Relaxed structures from a DFT study of the aqueous cleavage of the Si-Si bond of SiH2F-SiH3 (a cluster model of silicon) by water; 3 further explicit waters

They can include metastable forms and fragments. Learned potentials proposed many of the starting structures.

The reactants' complex (1 F, 13 H, 4 O and 2 Si atoms, singlet), relaxed in B3LYP-D4 in a continuum of water:
20
pbc="F F F"
F 2.551 2.677 0.395
Si 1.177 1.74 0.486
Si -0.367 2.814 -0.916
O 0.333 -1.97 1.951
O 0.429 -3.206 -0.51
O -1.195 -1.255 -1.544
O -0.832 0.196 0.691
H 1.667 0.426 0.02
H 0.872 1.774 1.932
H -0.736 1.927 -2.05
H -1.601 3.159 -0.164
H 0.204 4.07 -1.475
H 1.203 -1.694 2.278
H -0.086 -1.144 1.611
H 0.444 -2.848 0.412
H 0.016 -4.08 -0.437
H -0.745 -0.833 -2.291
H -0.608 -2.007 -1.275
H -1.054 -0.283 -0.154
H -1.67 0.537 1.04

The products' complex (1 F, 13 H, 4 O and 2 Si atoms, singlet), relaxed in B3LYP-D4 in a continuum of water:
20
pbc="F F F"
F -3.43 -1.473 1.277
Si -1.808 -1.575 1.169
Si 2.149 -1.167 0.525
O 0.608 2.473 -1.444
O -0.623 2.055 0.948
O -1.247 -0.372 0.234
O -0.401 0.074 -2.362
H -1.315 -1.484 2.557
H -1.528 -2.858 0.504
H 1.267 -2.052 1.324
H 3.563 -1.542 0.778
H 1.848 -1.336 -0.917
H 0.23 3.193 -1.973
H -0.135 2.308 0.121
H 0.042 2.075 1.653
H 1.935 0.243 0.925
H -1.028 0.549 0.591
H -0.731 -0.209 -1.479
H 0.283 1.641 -1.869
H 0.321 -0.543 -2.562

An intermediate (1 F, 13 H, 4 O and 2 Si atoms, singlet), relaxed in B3LYP-D4 in a continuum of water:
20
pbc="F F F"
F 3.153 -0.053 -2.566
Si 1.901 0.501 -1.566
Si 1.065 -1.549 -0.781
O -2.292 0.465 -0.587
O 0.294 1.409 -0.271
O 0.421 0.874 2.399
O -1.984 -0.405 2.061
H 2.719 1.321 -0.648
H 1.116 1.221 -2.592
H 1.194 -1.639 0.698
H 1.789 -2.707 -1.375
H -0.377 -1.692 -1.119
H -2.367 -0.243 -1.247
H -3.03 1.068 -0.773
H 0.41 1.262 0.704
H -0.633 1.133 -0.459
H -0.417 0.347 2.374
H 1.121 0.223 2.562
H -2.156 -0.163 1.123
H -1.927 -1.373 2.063

An intermediate (1 F, 13 H, 4 O and 2 Si atoms, singlet), relaxed in B3LYP-D4 in a continuum of water:
20
pbc="F F F"
F 2.103 -3.182 -0.55
Si 1.44 -1.722 0.253
Si 0.149 -1.399 -1.694
O 0.721 -0.19 1.048
O -1.894 0.11 1.176
O 0.714 2.097 -0.262
O -1.769 2.233 -0.121
H 2.818 -1.164 0.368
H 0.946 -2.568 1.377
H 1.035 -1.261 -2.887
H -0.757 -0.216 -1.699
H -0.708 -2.593 -1.955
H -2.174 0.231 2.097
H 1.087 -0.034 1.932
H -0.712 2.269 -0.235
H -0.901 -0.075 1.205
H 0.818 1.236 0.256
H 1.17 2.78 0.254
H -1.925 1.341 0.439
H -2.164 2.107 -1.002

An intermediate (1 F, 13 H, 4 O and 2 Si atoms, singlet), relaxed in B3LYP-D4 in a continuum of water:
20
pbc="F F F"
F -0.869 -2.196 0.869
Si -0.332 -2.454 -0.661
Si -1.293 1.395 -1.778
O 1.273 1.202 1.991
O -1.153 0.537 1.757
O 0.475 -1.14 -1.172
O 2.501 0.027 0.172
H 0.583 -3.605 -0.57
H -1.551 -2.716 -1.448
H -0.69 2.736 -2.158
H -2.499 1.408 -2.702
H -2.013 1.856 -0.507
H 1.352 2.163 1.854
H 0.263 0.945 1.894
H -1.493 0.947 0.935
H -1.167 -0.422 1.581
H -0.112 -0.279 -1.451
H 3.096 -0.655 0.525
H 1.809 -0.459 -0.352
H 1.82 0.708 1.222
